Relaxed point defects in ZnBe2Te3 (Imm2)

Each is one defect in a periodic cell, named by the atoms that it adds and removes. Nearby atoms may have rearranged, and its site needn't be the most stable one. Unless it was free, the lattice is the bulk crystal's, which may come from another functional.

Te in place of one Zn atom (Be32Te49Zn15, charge +2), relaxed in r2SCAN+rVV10:
96
Lattice="0 -8.1632 11.5965 0 -8.1632 -11.5965 12.258 -8.1632 0" pbc="T T T"
Te -0.001 -8.162 -11.552
Te 8.254 -14.275 -10.183
Te 4.008 -10.206 -10.182
Zn 6.105 -14.284 -8.673
Be 10.098 -14.28 -8.61
Be 2.167 -10.198 -8.607
Te 10.1 -16.318 -7.268
Te 2.154 -12.257 -7.276
Te 10.104 -12.224 -7.275
Te 2.155 -8.156 -7.268
Te 6.128 -12.24 -7.072
Zn 12.255 -20.393 -5.773
Be 8.179 -16.321 -5.755
Zn 12.256 -16.321 -5.769
Be 8.176 -12.26 -5.774
Zn 12.257 -12.252 -5.773
Be 4.081 -12.222 -5.773
Be 4.077 -8.159 -5.756
Te 8.271 -18.361 -4.394
Te 4.013 -14.271 -4.417
Te 8.272 -14.28 -4.393
Te 3.987 -10.199 -4.393
Te 8.243 -10.213 -4.416
Te 3.985 -6.118 -4.394
Te 12.256 -18.361 -4.161
Te 0 -6.121 -4.162
Zn 6.143 -18.371 -2.874
Be 10.184 -18.35 -2.885
Zn 6.144 -14.276 -2.873
Be 10.186 -14.294 -2.885
Be 2.092 -14.216 -2.932
Be 10.165 -10.259 -2.932
Be 2.072 -10.186 -2.886
Zn 6.115 -10.205 -2.873
Be 2.072 -6.132 -2.885
Zn 6.112 -6.112 -2.874
Te 2.455 -16.32 -1.675
Te 9.801 -8.151 -1.674
Te 10.093 -20.394 -1.503
Te 10.117 -16.321 -1.498
Te 2.164 -12.231 -1.505
Te 10.091 -12.246 -1.508
Te 2.139 -8.159 -1.498
Te 2.167 -4.084 -1.507
Te 6.176 -16.323 -1.265
Te 6.129 -12.241 -1.256
Te 6.08 -8.158 -1.264
Zn 0 -12.142 -0.065
Zn 0.001 -4.171 -0.065
Be 8.191 -20.396 0.035
Be 8.231 -16.321 0.034
Zn 12.256 -16.324 -0.01
Be 4.066 -12.235 0.034
Be 8.192 -12.247 0.033
Be 4.025 -8.159 0.035
Be 4.067 -4.085 0.034
Be 4.164 -16.323 0.077
Be 8.092 -8.159 0.078
Te 8.282 -18.36 1.403
Te 4.003 -14.276 1.415
Te 8.284 -14.281 1.403
Te 3.975 -10.198 1.402
Te 8.247 -10.205 1.416
Te 3.973 -6.119 1.404
Te 0.001 -10.184 1.644
Te -0.001 -6.135 1.64
Te 0 -14.056 1.801
Te 0 -2.268 1.819
Zn 6.155 -18.359 2.927
Be 10.177 -18.357 2.925
Zn 6.153 -14.287 2.925
Be 10.178 -14.289 2.926
Be 2.081 -10.193 2.927
Zn 6.101 -10.194 2.928
Be 2.078 -6.125 2.926
Be 2.159 -14.279 2.988
Be 10.09 -10.197 2.989
Te 10.107 -16.323 4.305
Te 10.101 -12.256 4.319
Te 2.152 -12.223 4.323
Te 2.149 -8.16 4.306
Te 6.128 -16.322 4.532
Te 6.128 -12.24 4.524
Te 6.13 -8.156 4.532
Be 8.193 -16.324 5.814
Zn 12.256 -16.321 5.801
Be 4.081 -12.26 5.823
Be 8.176 -12.221 5.823
Be 4.064 -8.16 5.813
Te 8.242 -14.271 7.18
Te 4.016 -10.213 7.18
Te -0.001 -10.198 7.429
Te 0 -6.118 7.433
Be 10.165 -14.213 8.664
Be 2.093 -10.263 8.663
Te 6.129 -12.242 10.34
